Relaxed surfaces of TaNbN (P4/nmm)

Miller indices refer to the conventional cell with roughly a = 3.1 Å, c = 8.2 Å. A slab's termination, or an adsorbate's site, needn't be the most stable one. Unless it was free, the lattice is the bulk crystal's, which may come from another functional.

A (001) slab (4 N, 4 Nb and 4 Ta atoms), relaxed in RPBE:
12
Lattice="3.1652 0 0 0 3.1652 0 0 0 29.0664" pbc="T T F"
N 0.791 0.791 7.428
Ta 2.374 2.374 7.834
Nb 0.791 0.791 9.711
Nb 2.374 2.374 11.322
Ta 0.791 0.791 13.246
N 2.374 2.374 13.572
N 0.791 0.791 15.494
Ta 2.374 2.374 15.82
Nb 0.791 0.791 17.745
Nb 2.374 2.374 19.355
Ta 0.791 0.791 21.233
N 2.374 2.374 21.638

A (001) slab with O added as an adsorbate (16 N, 16 Nb, 1 O and 16 Ta atoms), relaxed in RPBE with the first 24 atoms held:
49
Lattice="6.3304 0 0 0 6.3304 0 0 0 29.0664" pbc="T T F"
N 0.791 0.791 6.178
N 3.957 0.791 6.178
N 0.791 3.957 6.178
N 3.957 3.957 6.178
Ta 2.374 2.374 6.584
Ta 5.539 2.374 6.584
Ta 2.374 5.539 6.584
Ta 5.539 5.539 6.584
Nb 0.791 0.791 8.461
Nb 3.957 0.791 8.461
Nb 0.791 3.957 8.461
Nb 3.957 3.957 8.461
Nb 2.374 2.374 10.072
Nb 5.539 2.374 10.072
Nb 2.374 5.539 10.072
Nb 5.539 5.539 10.072
Ta 0.791 0.791 11.996
Ta 3.957 0.791 11.996
Ta 0.791 3.957 11.996
Ta 3.957 3.957 11.996
N 2.374 2.374 12.322
N 5.539 2.374 12.322
N 2.374 5.539 12.322
N 5.539 5.539 12.322
N 0.791 0.791 14.214
N 3.957 0.791 14.257
N 0.791 3.957 14.257
N 3.957 3.957 14.251
Ta 2.375 2.375 14.565
Ta 5.538 2.375 14.565
Ta 2.375 5.538 14.565
Ta 5.538 5.538 14.565
Nb 0.791 0.791 16.439
Nb 3.957 0.791 16.517
Nb 0.791 3.957 16.517
Nb 3.957 3.957 16.502
Nb 2.347 2.347 18.138
Nb 5.567 2.347 18.138
Nb 2.347 5.567 18.138
Nb 5.567 5.567 18.138
Ta 3.957 0.791 20.017
Ta 0.791 3.957 20.017
Ta 3.957 3.957 20.008
N 2.376 2.376 20.368
N 5.537 2.376 20.368
N 2.376 5.537 20.368
N 5.537 5.537 20.368
Ta 0.791 0.791 20.764
O 0.791 0.791 22.507

A (001) slab (16 N, 16 Nb and 16 Ta atoms), relaxed in RPBE with the first 24 atoms held:
48
Lattice="6.3304 0 0 0 6.3304 0 0 0 29.0664" pbc="T T F"
N 0.791 0.791 6.178
N 3.957 0.791 6.178
N 0.791 3.957 6.178
N 3.957 3.957 6.178
Ta 2.374 2.374 6.584
Ta 5.539 2.374 6.584
Ta 2.374 5.539 6.584
Ta 5.539 5.539 6.584
Nb 0.791 0.791 8.461
Nb 3.957 0.791 8.461
Nb 0.791 3.957 8.461
Nb 3.957 3.957 8.461
Nb 2.374 2.374 10.072
Nb 5.539 2.374 10.072
Nb 2.374 5.539 10.072
Nb 5.539 5.539 10.072
Ta 0.791 0.791 11.996
Ta 3.957 0.791 11.996
Ta 0.791 3.957 11.996
Ta 3.957 3.957 11.996
N 2.374 2.374 12.322
N 5.539 2.374 12.322
N 2.374 5.539 12.322
N 5.539 5.539 12.322
N 0.791 0.791 14.247
N 3.957 0.791 14.247
N 0.791 3.957 14.247
N 3.957 3.957 14.248
Ta 2.374 2.374 14.572
Ta 5.539 2.374 14.572
Ta 2.374 5.539 14.572
Ta 5.539 5.539 14.572
Nb 0.791 0.791 16.495
Nb 3.957 0.791 16.496
Nb 0.791 3.957 16.496
Nb 3.957 3.957 16.496
Nb 2.373 2.373 18.108
Nb 5.54 2.373 18.108
Nb 2.373 5.54 18.108
Nb 5.54 5.54 18.108
Ta 0.791 0.791 19.987
Ta 3.957 0.791 19.983
Ta 0.791 3.957 19.983
Ta 3.957 3.957 19.984
N 2.373 2.373 20.388
N 5.54 2.373 20.388
N 2.373 5.54 20.388
N 5.54 5.54 20.388
